Relaxed crystal structures

MgPd9TlPb (I4mm), relaxed in r2SCAN:
{"group": "I4mm", "cell": {"a": 4.066, "c": 23.536}, "sites": [["Mg", "2a", 0, 0, 0], ["Pd", "2a", 0, 0, 0.1639], ["Pd", "2a", 0, 0, 0.3354], ["Pd", "2a", 0, 0, 0.5015], ["Pd", "4b", 0, 0.5, 0.0804], ["Pd", "4b", 0, 0.5, 0.2502], ["Pd", "4b", 0, 0.5, 0.4215], ["Tl", "2a", 0, 0, 0.837], ["Pb", "2a", 0, 0, 0.6662]]}

MgTi2Pd2 (I4/mmm), relaxed in r2SCAN:
{"group": "I4/mmm", "cell": {"a": 3.143, "c": 16.025}, "sites": [["Mg", "2a", 0, 0, 0], ["Pd", "4e", 0, 0, 0.3993], ["Ti", "4e", 0, 0, 0.1972]]}

MgTi2CrPd2 (P4/mmm), relaxed in r2SCAN:
{"group": "P4/mmm", "cell": {"a": 3.052, "c": 9.826}, "sites": [["Mg", "1a", 0, 0, 0], ["Pd", "2h", 0.5, 0.5, 0.1791], ["Ti", "2g", 0, 0, 0.3447], ["Cr", "1d", 0.5, 0.5, 0.5]]}

MgTi2VPd2 (P4/mmm), relaxed in r2SCAN:
{"group": "P4/mmm", "cell": {"a": 3.163, "c": 9.337}, "sites": [["Mg", "1a", 0, 0, 0], ["Pd", "2h", 0.5, 0.5, 0.1719], ["Ti", "2g", 0, 0, 0.337], ["V", "1d", 0.5, 0.5, 0.5]]}

MgTi4Pd3 (P4/mmm), relaxed in r2SCAN:
{"group": "P4/mmm", "cell": {"a": 3.119, "c": 13.051}, "sites": [["Mg", "1a", 0, 0, 0], ["Pd", "2h", 0.5, 0.5, 0.1256], ["Ti", "2g", 0, 0, 0.2451], ["Ti", "2h", 0.5, 0.5, 0.3757], ["Pd", "1b", 0, 0, 0.5]]}

LiMgTi4Pd4 (P4/mmm), relaxed in r2SCAN:
{"group": "P4/mmm", "cell": {"a": 3.123, "c": 15.698}, "sites": [["Mg", "1a", 0, 0, 0], ["Pd", "2h", 0.5, 0.5, 0.1037], ["Ti", "2g", 0, 0, 0.2031], ["Ti", "2h", 0.5, 0.5, 0.3128], ["Pd", "2g", 0, 0, 0.4083], ["Li", "1d", 0.5, 0.5, 0.5]]}

MgTi4Pd4Al (P4/mmm), relaxed in r2SCAN:
{"group": "P4/mmm", "cell": {"a": 3.119, "c": 15.99}, "sites": [["Mg", "1a", 0, 0, 0], ["Pd", "2h", 0.5, 0.5, 0.1023], ["Ti", "2g", 0, 0, 0.2], ["Ti", "2h", 0.5, 0.5, 0.3064], ["Pd", "2g", 0, 0, 0.4092], ["Al", "1d", 0.5, 0.5, 0.5]]}

MgTi2Rh4Pd5 (P4/mmm), relaxed in r2SCAN:
{"group": "P4/mmm", "cell": {"a": 3.855, "c": 11.72}, "sites": [["Mg", "1a", 0, 0, 0], ["Pd", "1c", 0.5, 0.5, 0], ["Pd", "4i", 0, 0.5, 0.1754], ["Ti", "2g", 0, 0, 0.3407], ["Rh", "2h", 0.5, 0.5, 0.3388], ["Rh", "2e", 0, 0.5, 0.5]]}

MgTi2Rh5Pd4 (Pmm2), relaxed in r2SCAN:
{"group": "Pmm2", "cell": {"a": 3.868, "b": 3.825, "c": 11.701}, "sites": [["Mg", "1a", 0, 0, 0], ["Pd", "1d", 0.5, 0.5, 0.0005], ["Rh", "1b", 0, 0.5, 0.178], ["Pd", "1c", 0.5, 0, 0.1735], ["Ti", "1a", 0, 0, 0.3342], ["Rh", "1d", 0.5, 0.5, 0.3376], ["Rh", "1b", 0, 0.5, 0.4989], ["Rh", "1c", 0.5, 0, 0.4979], ["Ti", "1a", 0, 0, 0.6575], ["Rh", "1d", 0.5, 0.5, 0.6603], ["Pd", "1b", 0, 0.5, 0.8241], ["Pd", "1c", 0.5, 0, 0.8247]]}

MgV2Rh4Pd5 (P4/mmm), relaxed in r2SCAN:
{"group": "P4/mmm", "cell": {"a": 3.822, "c": 11.629}, "sites": [["Mg", "1a", 0, 0, 0], ["Pd", "1c", 0.5, 0.5, 0], ["Pd", "4i", 0, 0.5, 0.1786], ["V", "2g", 0, 0, 0.3395], ["Rh", "2h", 0.5, 0.5, 0.3403], ["Rh", "2e", 0, 0.5, 0.5]]}

MgV2Rh5Pd4 (Pmm2), relaxed in r2SCAN:
{"group": "Pmm2", "cell": {"a": 3.842, "b": 3.791, "c": 11.603}, "sites": [["Mg", "1a", 0, 0, 0], ["Pd", "1d", 0.5, 0.5, 0.0005], ["Rh", "1b", 0, 0.5, 0.1833], ["Pd", "1c", 0.5, 0, 0.1767], ["V", "1a", 0, 0, 0.3305], ["Rh", "1d", 0.5, 0.5, 0.3392], ["Rh", "1b", 0, 0.5, 0.5006], ["Rh", "1c", 0.5, 0, 0.4996], ["V", "1a", 0, 0, 0.657], ["Rh", "1d", 0.5, 0.5, 0.6594], ["Pd", "1b", 0, 0.5, 0.8211], ["Pd", "1c", 0.5, 0, 0.822]]}
